Relaxed structures: Fm-3m Ni(110) on Pm-3m NiAl(110)

4 cells of Ni(110) on 3 of NiAl(110), with [1-10] along [1-11]; the film is strained by +0.9% and +0.9% in the plane and −1.0% along its normal. The learned potential PET-MAD placed the film on the substrate, for up to three pairs of terminations. DFT then relaxed up to 6 Å on each side of the interface, with the rest of the substrate held and the rest of the film rigid, and the same atoms of each slab alone.

The interface (Al18Ni58), relaxed in r2SCAN+rVV10:
76
Lattice="2.8572 4.0408 0 -5.7145 4.0408 0 0 0 36" pbc="T T F"
Al -4.286 4.044 6.537
Al -1.429 4.044 6.537
Al 1.428 4.044 6.537
Ni -2.857 2.023 6.675
Ni 0 2.023 6.675
Ni -2.857 6.063 6.675
Al -1.429 2.02 8.598
Al 1.428 2.02 8.598
Al -1.429 6.061 8.598
Ni -2.858 4.04 8.652
Ni -0.001 4.04 8.652
Ni 2.856 4.04 8.652
Ni -2.857 2.02 10.621
Ni 0 2.02 10.621
Al -4.286 4.041 10.629
Al -1.429 4.041 10.629
Al 1.428 4.041 10.629
Ni -2.857 6.061 10.621
Al 1.426 2.021 12.642
Ni 2.855 4.039 12.628
Al -1.41 2.035 12.657
Ni -2.869 4.026 12.66
Ni 0.018 4.063 12.659
Al -1.441 6.053 12.657
Al -4.342 4.021 14.647
Ni -2.843 2.031 14.669
Ni 0.064 2.055 14.7
Al -1.418 4.052 14.65
Al 1.484 4.073 14.658
Ni -2.925 6.041 14.687
Ni -2.969 3.988 16.523
Ni 0.127 4.132 16.551
Al -1.456 5.951 16.644
Al -1.395 2.177 16.68
Ni -5.708 4.046 16.698
Al -4.274 6.061 16.94
Ni -0.019 2.991 18.596
Ni -4.188 3.165 18.574
Ni 1.443 4.925 18.583
Ni -2.73 5.099 18.584
Ni -2.091 3.017 19.734
Ni -4.953 5.076 19.722
Ni -0.655 5.075 19.734
Ni -3.502 7.052 19.72
Ni -1.359 1.017 20.963
Ni -4.239 3.034 20.96
Ni 0.06 3.042 20.969
Ni -2.8 5.049 20.966
Ni -2.087 3.037 22.174
Ni -4.94 5.056 22.175
Ni -0.653 5.056 22.174
Ni -3.513 7.077 22.175
Ni -1.369 1.017 23.395
Ni -4.226 3.035 23.394
Ni 0.06 3.036 23.397
Ni -2.798 5.056 23.396
Ni -2.083 3.036 24.608
Ni -4.941 5.056 24.608
Ni -0.655 5.056 24.608
Ni -3.512 7.077 24.608
Ni -1.369 1.016 25.823
Ni -4.226 3.036 25.823
Ni 0.059 3.036 25.823
Ni -2.798 5.056 25.823
Ni -2.083 3.036 27.037
Ni -4.941 5.056 27.037
Ni -0.655 5.056 27.037
Ni -3.512 7.077 27.037
Ni -1.369 1.016 28.252
Ni -4.226 3.036 28.252
Ni 0.059 3.036 28.252
Ni -2.798 5.056 28.252
Ni -2.083 3.036 29.467
Ni -4.941 5.056 29.467
Ni -0.655 5.056 29.467
Ni -3.512 7.077 29.467

The strained slab of Fm-3m Ni(110) alone (Ni40), relaxed in r2SCAN+rVV10:
40
Lattice="2.8572 4.0408 0 -5.7145 4.0408 0 0 0 24" pbc="T T F"
Ni -1.369 1.014 6.614
Ni -4.226 3.035 6.614
Ni 0.06 3.035 6.614
Ni -2.797 5.055 6.614
Ni -2.083 3.035 7.712
Ni -4.94 5.055 7.712
Ni -0.654 5.055 7.712
Ni -3.511 7.076 7.712
Ni -1.369 1.014 8.952
Ni -4.226 3.035 8.952
Ni 0.06 3.035 8.952
Ni -2.797 5.055 8.952
Ni -2.083 3.035 10.176
Ni -4.94 5.055 10.176
Ni -0.654 5.055 10.176
Ni -3.512 7.076 10.176
Ni -1.369 1.014 11.38
Ni -4.226 3.035 11.38
Ni 0.06 3.035 11.38
Ni -2.797 5.055 11.38
Ni -2.083 3.035 12.607
Ni -4.94 5.055 12.607
Ni -0.654 5.055 12.607
Ni -3.511 7.076 12.607
Ni -1.369 1.014 13.822
Ni -4.226 3.035 13.822
Ni 0.06 3.035 13.822
Ni -2.797 5.055 13.822
Ni -2.083 3.035 15.037
Ni -4.94 5.055 15.037
Ni -0.654 5.055 15.037
Ni -3.511 7.076 15.037
Ni -1.369 1.014 16.251
Ni -4.226 3.035 16.251
Ni 0.06 3.035 16.251
Ni -2.797 5.055 16.251
Ni -2.083 3.035 17.466
Ni -4.94 5.055 17.466
Ni -0.654 5.055 17.466
Ni -3.511 7.076 17.466
